Relaxed crystal structures

LiWN2 (P63/mmc), relaxed in PBE:
{"group": "P6_3/mmc", "cell": {"a": 2.902, "c": 10.935}, "sites": [["Li", "2a", 0, 0, 0], ["W", "2b", 0, 0, 0.25], ["N", "4f", "1/3", "2/3", 0.1364]]}

LiWN2 (P63/mmc), relaxed in PBE:
{"group": "P6_3/mmc", "cell": {"a": 2.916, "c": 10.602}, "sites": [["Li", "2a", 0, 0, 0], ["W", "2d", "2/3", "1/3", 0.25], ["N", "4f", "1/3", "2/3", 0.134]]}

Be3TaN3 (P-6m2), relaxed in PBE:
{"group": "P-6m2", "cell": {"a": 2.91, "c": 7.641}, "sites": [["Ta", "1e", "2/3", "1/3", 0], ["N", "2g", 0, 0, 0.1916], ["Be", "2h", "1/3", "2/3", 0.2812], ["N", "1d", "1/3", "2/3", 0.5], ["Be", "1b", 0, 0, 0.5]]}

Be3VN3 (P-6m2), relaxed in PBE:
{"group": "P-6m2", "cell": {"a": 2.822, "c": 7.419}, "sites": [["V", "1e", "2/3", "1/3", 0], ["N", "2g", 0, 0, 0.1784], ["Be", "2h", "1/3", "2/3", 0.2724], ["N", "1d", "1/3", "2/3", 0.5], ["Be", "1b", 0, 0, 0.5]]}

Be4WN4 (R3m), relaxed in PBE:
{"group": "R3m", "cell": {"a": 2.86, "c": 29.754}, "sites": [["W", "3a", 0, 0, 0.6667], ["N", "3a", 0, 0, 0.0478], ["Be", "3a", 0, 0, 0.4072], ["N", "3a", 0, 0, 0.4623], ["Be", "3a", 0, 0, 0.134], ["Be", "3a", 0, 0, 0.5193], ["N", "3a", 0, 0, 0.2088], ["Be", "3a", 0, 0, 0.9033], ["N", "3a", 0, 0, 0.9582]]}

BeWN2 (R3m), relaxed in PBE:
{"group": "R3m", "cell": {"a": 2.862, "c": 15.215}, "sites": [["W", "3a", 0, 0, 0.3333], ["N", "3a", 0, 0, 0.0928], ["Be", "3a", 0, 0, 0.8108], ["N", "3a", 0, 0, 0.9179]]}

Be2TiN2 (P63/mmc), relaxed in PBE:
{"group": "P6_3/mmc", "cell": {"a": 2.909, "c": 10.429}, "sites": [["Ti", "2b", 0, 0, 0.25], ["N", "4f", "1/3", "2/3", 0.1068], ["Be", "4f", "1/3", "2/3", 0.932]]}

Be3N2 (R-3c), relaxed in PBE:
{"group": "R-3c", "cell": {"a": 4.491, "c": 11.536}, "sites": [["N", "12c", 0, 0, 0.3629], ["Be", "18e", 0.2927, 0, 0.25]]}

Mg3N2 (R-3c), relaxed in PBE:
{"group": "R-3c", "cell": {"a": 5.43, "c": 14.428}, "sites": [["N", "12c", 0, 0, 0.3548], ["Mg", "18e", 0.3, 0, 0.25]]}

Be3BN3 (P63/mmc), relaxed in PBE:
{"group": "P6_3/mmc", "cell": {"a": 2.944, "c": 14.469}, "sites": [["B", "2a", 0, 0, 0], ["N", "4e", 0, 0, 0.0926], ["Be", "4f", "1/3", "2/3", 0.1336], ["N", "2c", "1/3", "2/3", 0.25], ["Be", "2b", 0, 0, 0.25]]}

Be5W2N6 (P3m1), relaxed in PBE:
{"group": "P3m1", "cell": {"a": 2.861, "c": 14.984}, "sites": [["W", "1c", "2/3", "1/3", 0], ["N", "1a", 0, 0, 0.0944], ["Be", "1b", "1/3", "2/3", 0.1471], ["N", "1b", "1/3", "2/3", 0.256], ["Be", "1a", 0, 0, 0.2671], ["Be", "1b", "1/3", "2/3", 0.3691], ["N", "1a", 0, 0, 0.4138], ["Be", "1c", "2/3", "1/3", 0.4698], ["N", "1c", "2/3", "1/3", 0.5785], ["W", "1b", "1/3", "2/3", 0.6615], ["N", "1c", "2/3", "1/3", 0.7563], ["Be", "1a", 0, 0, 0.8073], ["N", "1a", 0, 0, 0.9168]]}
